Relaxed crystal structures

Zr12Tl3Sn (Pmmm), relaxed in r2SCAN:
{"group": "Pmmm", "cell": {"a": 5.648, "b": 5.645, "c": 11.293}, "sites": [["Zr", "2i", 0.2497, 0, 0], ["Zr", "2j", 0.2499, 0, 0.5], ["Zr", "2r", 0, 0.5, 0.1239], ["Zr", "2r", 0, 0.5, 0.3737], ["Zr", "4v", 0.5, 0.2497, 0.2517], ["Tl", "1f", 0.5, 0.5, 0], ["Tl", "2q", 0, 0, 0.2497], ["Sn", "1h", 0.5, 0.5, 0.5]]}

Zr12Tl3Sn (Im-3m), relaxed in r2SCAN:
{"group": "Im-3m", "cell": {"a": 8.939}, "sites": [["Sn", "2a", 0, 0, 0], ["Tl", "6b", 0, 0.5, 0.5], ["Zr", "24h", 0, 0.2492, 0.2492]]}

Zr2Ag3 (P4/nmm), relaxed in r2SCAN:
{"group": "P4/nmm", "origin": 2, "cell": {"a": 3.519, "c": 15.618}, "sites": [["Zr", "2c", 0.25, 0.25, 0.0602], ["Zr", "2c", 0.25, 0.25, 0.6462], ["Ag", "2c", 0.25, 0.25, 0.2543], ["Ag", "2c", 0.25, 0.25, 0.4548], ["Ag", "2c", 0.25, 0.25, 0.8383]]}

MgZr5Ru6 (Immm), relaxed in r2SCAN:
{"group": "Immm", "cell": {"a": 4.572, "b": 6.485, "c": 13.678}, "sites": [["Mg", "2a", 0, 0, 0], ["Zr", "2d", 0.5, 0, 0.5], ["Zr", "4i", 0, 0, 0.3314], ["Zr", "4j", 0.5, 0, 0.1584], ["Ru", "4h", 0, 0.2422, 0.5], ["Ru", "8l", 0, 0.2532, 0.1687]]}

MgZr5Ru6 (P-3m1), relaxed in r2SCAN:
{"group": "P-3m1", "cell": {"a": 4.581, "c": 11.16}, "sites": [["Mg", "1a", 0, 0, 0], ["Zr", "1b", 0, 0, 0.5], ["Zr", "2d", "1/3", "2/3", 0.3285], ["Zr", "2d", "1/3", "2/3", 0.8456], ["Ru", "2c", 0, 0, 0.2517], ["Ru", "2d", "1/3", "2/3", 0.0886], ["Ru", "2d", "1/3", "2/3", 0.584]]}
